Relaxed surfaces of ZrSc2N3 (C2/m)

Miller indices refer to the conventional cell with roughly a = 5.5 Å, b = 9.6 Å, c = 5.5 Å, beta = 109.5°. A slab's termination, or an adsorbate's site, needn't be the most stable one. Unless it was free, the lattice is the bulk crystal's, which may come from another functional.

A (131) slab (30 N, 20 Sc and 10 Zr atoms), relaxed in r2SCAN:
60
Lattice="7.154 0 0 2.8576 8.5862 0 0 0 24.0672" pbc="T T F"
N 3.911 1.079 7.532
N 6.815 2.514 7.521
N 2.483 3.925 7.518
N 5.38 5.362 7.546
N 8.219 6.777 7.528
N 3.936 8.245 7.543
Sc 6.059 0.35 7.597
Zr 1.797 1.78 7.612
Sc 4.645 3.208 7.601
Zr 7.515 4.666 7.61
Sc 3.212 6.086 7.583
Sc 6.091 7.52 7.593
N 6.075 0.362 9.738
N 1.787 1.788 9.715
N 4.649 3.216 9.74
N 7.504 4.649 9.711
N 3.217 6.078 9.738
N 6.077 7.513 9.748
Sc 3.953 1.063 9.801
Sc 6.775 2.493 9.804
Sc 2.512 3.945 9.813
Zr 5.35 5.371 9.81
Sc 8.224 6.811 9.807
Zr 3.92 8.212 9.813
Zr 6.084 0.355 12.036
N 3.924 1.07 12.039
Sc 1.788 1.788 12.034
N 6.805 2.506 12.029
Zr 4.646 3.222 12.031
N 2.494 3.932 12.024
Sc 7.521 4.647 12.027
N 5.367 5.372 12.039
Sc 3.216 6.081 12.034
N 8.22 6.79 12.028
Sc 6.066 7.516 12.041
N 3.939 8.231 12.043
N 6.08 0.36 14.327
Sc 3.954 1.083 14.263
Sc 6.776 2.513 14.266
N 4.654 3.215 14.33
Zr 2.512 3.95 14.254
N 7.51 4.65 14.32
Sc 5.363 5.352 14.26
N 3.216 6.085 14.329
Zr 8.236 6.792 14.257
Sc 3.921 8.218 14.255
N 1.788 1.789 14.352
N 6.082 7.514 14.357
Sc 6.084 0.369 16.466
N 3.914 1.063 16.547
Zr 1.778 1.797 16.455
N 6.818 2.498 16.536
Sc 4.67 3.226 16.471
N 2.497 3.918 16.524
Sc 7.495 4.643 16.474
N 5.367 5.385 16.539
Sc 3.221 6.077 16.484
N 8.206 6.8 16.521
Zr 6.072 7.497 16.458
N 3.95 8.238 16.55

A (131) slab with NSc2Zr beyond the crystal's formula (28 N, 20 Sc and 10 Zr atoms), relaxed in r2SCAN:
58
Lattice="7.154 0 0 2.8576 8.5862 0 0 0 24.0672" pbc="T T F"
N 3.924 1.061 7.522
N 6.805 2.515 7.526
N 2.483 3.941 7.508
N 5.376 5.367 7.527
N 3.936 8.228 7.526
Sc 6.097 0.467 7.575
Zr 1.824 1.796 7.626
Sc 4.617 3.208 7.616
Zr 7.474 4.556 7.594
Sc 3.31 6.031 7.559
Sc 5.999 7.569 7.57
N 6.075 0.358 9.735
N 1.789 1.789 9.727
N 7.505 4.646 9.709
N 3.216 6.084 9.737
N 6.077 7.512 9.741
Sc 3.957 1.057 9.797
Sc 6.78 2.498 9.82
N 4.648 3.215 9.752
Sc 2.506 3.954 9.808
Zr 5.366 5.375 9.806
Zr 3.913 8.21 9.803
Sc 8.221 6.806 9.861
Zr 6.09 0.356 12.04
N 3.927 1.073 12.027
Sc 1.788 1.788 12.034
N 6.802 2.504 12.04
Zr 4.64 3.22 12.027
N 2.499 3.933 12.022
Sc 7.524 4.642 12.028
N 5.366 5.369 12.049
Sc 3.216 6.081 12.034
N 8.22 6.793 12.018
Sc 6.063 7.521 12.039
N 3.934 8.23 12.045
Sc 3.949 1.078 14.247
Sc 5.365 5.357 14.206
N 6.081 0.361 14.316
N 1.786 1.788 14.34
Sc 6.772 2.519 14.27
N 4.654 3.218 14.332
Zr 2.52 3.953 14.265
N 7.509 4.651 14.326
N 3.217 6.079 14.33
Zr 8.221 6.787 14.262
Sc 3.927 8.209 14.259
N 6.082 7.517 14.358
Zr 1.751 1.781 16.442
Sc 6.112 0.369 16.452
N 3.925 1.062 16.542
N 6.805 2.515 16.545
Sc 4.632 3.11 16.492
N 2.497 3.935 16.541
Sc 7.587 4.594 16.498
Sc 3.123 6.132 16.509
N 8.211 6.795 16.54
Zr 6.112 7.607 16.473
N 3.95 8.222 16.559

A (131) slab with N2Sc4Zr2 beyond the crystal's formula (26 N, 20 Sc and 10 Zr atoms), relaxed in r2SCAN:
56
Lattice="7.154 0 0 2.8576 8.5862 0 0 0 24.0672" pbc="T T F"
N 6.793 2.5 7.51
N 2.501 3.936 7.502
N 5.348 5.372 7.533
Sc 5.946 7.457 7.548
N 3.92 8.216 7.516
Sc 6.193 0.415 7.56
Zr 1.737 1.84 7.623
Sc 4.657 3.306 7.596
Zr 7.508 4.558 7.612
Sc 3.266 6.027 7.581
N 6.065 0.354 9.726
N 1.789 1.787 9.73
N 7.504 4.648 9.722
N 6.079 7.512 9.735
Sc 3.95 1.057 9.847
Sc 6.769 2.489 9.816
N 4.646 3.217 9.753
Sc 2.507 3.942 9.813
Zr 5.363 5.372 9.817
N 3.215 6.08 9.753
Zr 3.922 8.218 9.801
Sc 8.218 6.811 9.854
Zr 6.093 0.35 12.039
N 3.928 1.069 12.022
Sc 1.788 1.788 12.034
N 6.801 2.508 12.046
Zr 4.636 3.226 12.028
N 2.497 3.934 12.022
Sc 7.529 4.644 12.029
Sc 3.216 6.081 12.034
N 8.22 6.792 12.01
Sc 6.058 7.519 12.038
N 3.936 8.228 12.045
N 5.367 5.37 12.057
Sc 6.779 2.52 14.221
Sc 5.368 5.352 14.214
N 6.083 0.36 14.315
Sc 3.96 1.087 14.252
N 1.786 1.789 14.338
N 4.664 3.223 14.342
Zr 2.511 3.944 14.266
N 7.508 4.651 14.332
N 3.217 6.082 14.315
Zr 8.224 6.791 14.25
N 6.083 7.515 14.345
Sc 3.925 8.221 14.254
Zr 1.838 1.737 16.444
Sc 6.072 0.271 16.471
Sc 4.536 3.161 16.508
Sc 7.641 4.705 16.519
Sc 3.167 6.136 16.486
N 8.238 6.791 16.534
Zr 6.078 7.604 16.455
N 3.936 1.077 16.558
N 2.513 3.947 16.551
N 3.932 8.227 16.565
